Relaxed crystal structures

Ca4Fe6O13 (I-43m), relaxed in r2SCAN+U:
{"group": "I-43m", "cell": {"a": 9.069}, "sites": [["Ca", "8c", 0.1487, 0.1487, 0.1487], ["Fe", "12d", 0.25, 0.5, 0], ["O", "24g", 0.1346, 0.1346, 0.3954], ["O", "2a", 0, 0, 0]]}

CaFe2O4 (R-3), relaxed in r2SCAN+U:
{"group": "R-3", "cell": {"a": 14.647, "c": 10.135}, "sites": [["Ca", "18f", 0.156, 0.9706, 0.7418], ["Fe", "18f", 0.2035, 0.9797, 0.4149], ["Fe", "18f", 0.2085, 0.9913, 0.0794], ["O", "18f", 0.1748, 0.1383, 0.753], ["O", "18f", 0.3216, -0.0002, 0.7429], ["O", "18f", 0.1244, 0.8997, 0.9487], ["O", "18f", 0.1119, 0.8861, 0.5375]]}

CaFe2O4 (I-4), relaxed in r2SCAN+U:
{"group": "I-4", "cell": {"a": 5.126, "c": 8.122}, "sites": [["Ca", "2a", 0, 0, 0], ["Fe", "2b", 0, 0, 0.5], ["Fe", "2c", 0, 0.5, 0.25], ["O", "8g", 0.1755, 0.2587, 0.3799]]}

Ca2LaFe3O8 (Pmc21), relaxed in r2SCAN+U:
{"group": "Pmc2_1", "cell": {"a": 11.226, "b": 5.586, "c": 5.513}, "sites": [["La", "2a", 0, 0.759, 0.51], ["Ca", "4c", 0.3158, 0.7731, 0.4491], ["Fe", "4c", 0.1768, 0.74, -0.0176], ["Fe", "2b", 0.5, 0.6855, 0.9294], ["O", "4c", 0.1485, 0.9756, 0.2593], ["O", "4c", 0.2019, 0.5312, 0.7027], ["O", "4c", 0.358, 0.8291, 0.0175], ["O", "2b", 0.5, 0.6211, 0.5869], ["O", "2a", 0, 0.6748, 0.9734]]}

Ca2LaFe3O8 (R-3m), relaxed in r2SCAN+U:
{"group": "R-3m", "cell": {"a": 6.33, "c": 16.497}, "sites": [["La", "3a", 0, 0, 0], ["Ca", "6c", 0, 0, 0.3827], ["Fe", "9d", 0.5, 0, 0.5], ["O", "6c", 0, 0, 0.2384], ["O", "18h", 0.1498, -0.1498, 0.1029]]}

Ca3Fe9O16 (Cm), relaxed in r2SCAN+U:
{"group": "Cm", "cell": {"a": 10.669, "b": 6.192, "c": 10.666, "beta": 109}, "sites": [["Ca", "2a", 0, 0, 0], ["Ca", "2a", 0.1274, 0, 0.3773], ["Ca", "2a", 0.4994, 0, 0.5028], ["Fe", "2a", 0.0613, 0, 0.6918], ["Fe", "2a", 0.312, 0, 0.9384], ["Fe", "2a", 0.5631, 0, 0.1855], ["Fe", "2a", 0.6189, 0, 0.8792], ["Fe", "2a", 0.8123, 0, 0.4359], ["Fe", "4b", 0.3115, 0.2532, 0.6907], ["Fe", "4b", 0.3136, 0.2502, 0.184], ["O", "2a", 0.1972, 0, 0.595], ["O", "2a", 0.2146, 0, 0.0721], ["O", "2a", 0.4211, 0, 0.8066], ["O", "2a", 0.4301, 0, 0.2864], ["O", "2a", 0.6986, 0, 0.0743], ["O", "2a", 0.7135, 0, 0.5707], ["O", "2a", 0.9117, 0, 0.3003], ["O", "2a", 0.9261, 0, 0.7868], ["O", "4b", 0.1919, 0.2273, 0.8105], ["O", "4b", 0.196, 0.2861, 0.2992], ["O", "4b", 0.4266, 0.2882, 0.5705], ["O", "4b", 0.4314, 0.211, 0.0708]]}

Ca6Fe17O32 (Cm), relaxed in r2SCAN+U:
{"group": "Cm", "cell": {"a": 12.453, "b": 12.253, "c": 8.783, "beta": 91.4}, "sites": [["Ca", "2a", 0, 0, 0], ["Ca", "2a", 0.2459, 0, 0.7562], ["Ca", "4b", 0.0008, 0.2503, 0.2531], ["Ca", "4b", 0.2543, 0.2489, 0.4965], ["Fe", "2a", 0.3792, 0, 0.3796], ["Fe", "2a", 0.5058, 0, 0.992], ["Fe", "2a", 0.624, 0, 0.3692], ["Fe", "2a", 0.7458, 0, 0.755], ["Fe", "2a", 0.8685, 0, 0.384], ["Fe", "4b", 0.0052, 0.3772, 0.6288], ["Fe", "4b", 0.129, 0.2541, 0.8744], ["Fe", "4b", 0.2503, 0.3761, 0.1221], ["Fe", "4b", 0.2581, 0.1234, 0.1179], ["Fe", "4b", 0.3787, 0.2497, 0.8756], ["Fe", "4b", 0.4953, 0.3725, 0.6311], ["O", "2a", 0.0815, 0, 0.6469], ["O", "2a", 0.1648, 0, 0.0859], ["O", "2a", 0.3807, 0, 0.1021], ["O", "2a", 0.3937, 0, 0.6097], ["O", "2a", 0.619, 0, 0.6306], ["O", "2a", 0.6299, 0, 0.1241], ["O", "2a", 0.8564, 0, 0.1473], ["O", "2a", 0.8647, 0, 0.6307], ["O", "4b", 0.0025, 0.149, 0.8596], ["O", "4b", 0.0056, 0.3714, 0.8684], ["O", "4b", 0.0112, 0.3929, 0.4042], ["O", "4b", 0.1095, 0.2506, 0.6435], ["O", "4b", 0.1457, 0.2497, 0.1038], ["O", "4b", 0.2402, 0.3926, 0.3487], ["O", "4b", 0.2478, 0.3745, 0.8817], ["O", "4b", 0.2543, 0.1547, 0.8788], ["O", "4b", 0.2895, 0.1205, 0.3309], ["O", "4b", 0.3622, 0.2617, 0.0944], ["O", "4b", 0.396, 0.2442, 0.6516], ["O", "4b", 0.4667, 0.3795, 0.4193]]}

Ca2Fe3O7 (R3m), relaxed in r2SCAN+U:
{"group": "R3m", "cell": {"a": 12.916, "c": 7.964}, "sites": [["Ca", "9b", 0.1024, 0.2048, -0.104], ["Ca", "3a", 0, 0, 0.3259], ["Fe", "18c", -0.0007, -0.2512, 0.504], ["O", "3a", 0, 0, 0.0408], ["O", "3a", 0, 0, -0.1469], ["O", "9b", 0.0886, 0.1772, 0.4515], ["O", "9b", 0.1779, 0.3558, 0.0883], ["O", "18c", -0.2726, -0.2665, -0.2638]]}
